Relaxed surfaces of AgAl2LiS4 (I-4)

Miller indices refer to the conventional cell with roughly a = 5.6 Å, c = 10.1 Å. A slab's termination, or an adsorbate's site, needn't be the most stable one. Unless it was free, the lattice is the bulk crystal's, which may come from another functional.

A (101) slab (3 Ag, 6 Al, 3 Li and 12 S atoms), relaxed in r2SCAN+rVV10 with the first 8 atoms held:
24
Lattice="5.6275 0 0 -2.8137 5.8439 0 0 0 28.4306" pbc="T T F"
Ag 2.814 3.134 12.132
S 1.21 1.27 12.767
Li 0 5.379 13.365
S -1.36 3.526 14.178
Al 0 1.78 14.598
S 1.604 5.804 15.151
Al 2.814 4.024 15.831
S 1.36 2.361 16.298
S 0.902 3.882 7.602
Ag 2.659 5.356 7.988
Li 2.597 2.432 8.509
S 1.547 0.451 9.312
Al 0.066 4.432 9.568
S -1.226 2.662 10.193
Al -0.02 0.891 10.915
S 1.356 5.05 11.347
Ag 2.869 0.463 17.135
S -1.6 4.435 17.672
Li 0.06 2.829 18.336
S 4.436 0.879 19.09
Al 2.884 4.855 19.59
Al 2.524 1.182 20.143
S 1.571 3.151 20.21
S -1.271 5.39 21.152

A (100) slab (4 Ag, 8 Al, 4 Li and 16 S atoms), relaxed in r2SCAN+rVV10:
32
Lattice="5.6275 0 0 0 10.2437 0 0 0 25.7487" pbc="T T F"
S 4.581 4.185 7.103
S 1.231 1.356 7.455
Li 5.621 5.83 8.372
Al 5.45 2.741 8.482
Ag 2.934 4.584 8.794
Al 2.328 0.501 9.084
S 4.097 1.499 9.947
S 1.588 8.812 9.85
S 1.043 3.936 10.124
S 4.244 6.524 10.287
Ag 0.112 0.054 11.272
Al 2.817 7.794 11.448
Li 2.785 2.842 11.535
Al 5.591 5.302 11.573
S 1.403 6.577 12.751
S 4.044 9.1 12.805
S 4.398 3.978 12.943
S 1.41 1.455 12.998
Al 2.85 0.18 14.175
Li 0.029 7.964 14.214
Al 5.624 2.673 14.3
Ag 2.701 5.175 14.477
S 4.197 1.402 15.462
S 1.771 9.057 15.624
S 4.344 6.621 15.802
S 1.226 3.69 15.898
Al 0.486 5.623 16.665
Ag 5.507 9.706 16.955
Al 2.992 7.863 17.267
Li 2.82 0.708 17.377
S 1.582 6.478 18.294
S 3.86 9.307 18.646

A (101) slab (3 Ag, 6 Al, 3 Li and 12 S atoms), relaxed in r2SCAN+rVV10 with the first 8 atoms held:
24
Lattice="5.6275 0 0 -2.8137 5.8439 0 0 0 28.3844" pbc="T T F"
S -1.36 3.526 12.132
Al 0 1.78 12.553
S 1.604 5.804 13.105
Al 2.814 4.024 13.786
S 1.36 2.361 14.253
Ag 2.814 0.425 15.019
S -1.604 4.404 15.654
Li 0 2.669 16.252
S 1.338 0.3 7.166
S 4.352 2.571 8.013
Al -0.396 4.568 8.156
Al -0.032 0.878 8.806
S 1.351 5.015 9.424
Ag 2.893 3.05 10.022
S 1.178 1.271 10.701
Li -0.025 5.424 11.396
S 4.254 0.834 17.072
Al 2.804 4.941 17.474
S 1.627 3.1 18.049
Al 2.872 1.338 18.813
S -1.409 5.466 19.15
Ag -0.298 3.172 19.566
Li -0.027 0.387 20.819
S 3.769 1.739 20.783

A (110) slab (3 Ag, 6 Al, 3 Li and 12 S atoms), relaxed in r2SCAN+rVV10 with the first 8 atoms held:
24
Lattice="6.486 0 0 -1.6033 6.2847 0 0 0 24.6266" pbc="T T F"
S -0.619 5.386 11.179
Li 3.243 0 11.352
Al -0.802 3.142 11.352
S 3.555 2.411 11.524
S 0.277 2.522 13.235
Ag 0 0 13.341
Al 2.441 3.142 13.341
S 2.507 5.392 13.447
S 3.519 2.238 6.924
Li 5.589 3.214 7.536
S -0.523 5.678 7.49
Al 3.021 0.401 7.885
Ag 2.614 2.91 9.151
S 2.716 5.533 9.29
Al 4.857 6.271 9.35
S 0.116 2.237 9.503
S 3.491 2.232 15.113
Al 3.251 0 15.346
Li -0.765 3.149 15.467
S -0.487 5.549 15.531
Al 6.235 0.373 16.879
Ag 2.078 3.228 16.901
S 2.689 5.669 17.231
S -0.047 2.341 17.639

A (102) slab (6 Ag, 12 Al, 6 Li and 24 S atoms), relaxed in r2SCAN+rVV10 with the first 16 atoms held:
48
Lattice="5.6275 0 0 0 15.2187 0 0 0 24.1348" pbc="T T F"
S 1.36 3.447 10.988
S 1.604 7.076 11.018
Ag 2.814 1.367 11.085
Al 2.814 5.171 11.085
Al 2.814 8.976 11.085
Li 2.814 12.781 11.085
S 1.21 14.616 11.081
S 1.454 10.765 11.253
S 4.174 8.975 12.882
S 4.418 12.604 12.912
Li 0 3.09 12.979
S 4.024 4.926 12.975
Ag 0 6.895 12.979
Al 0 10.7 12.979
Al 0 14.504 12.979
S 4.267 1.075 13.147
S 1.71 11.236 6.93
S 1.254 7.651 6.99
S 1.085 3.509 7.171
S 1.342 14.86 7.402
Li 2.601 1.802 7.519
Ag 2.357 5.557 7.718
Al 2.399 9.256 7.723
Al 2.487 13.074 7.841
Li 0.014 7.184 8.997
Ag 0.234 11.057 9.026
S 4.394 1.572 9.128
Al 0.078 3.475 9.082
S 4.253 13.068 9.133
S 4.052 9.186 9.201
Al 5.611 14.947 9.211
S 4.266 5.245 9.364
S 1.611 2.885 14.784
S 1.396 14.433 14.752
Al 2.823 4.735 14.881
Li 2.778 8.715 14.892
S 1.232 10.539 14.852
Al 2.872 0.951 14.979
S 1.559 6.661 14.998
Ag 3.1 12.496 15.136
Al 5.263 6.69 16.039
Ag 5.332 2.52 16.275
Al 5.214 10.528 16.337
S 4.208 4.887 16.641
Li 5.4 14.268 16.646
S 4.331 8.534 16.79
S 3.813 0.77 16.928
S 4.329 12.193 17.284
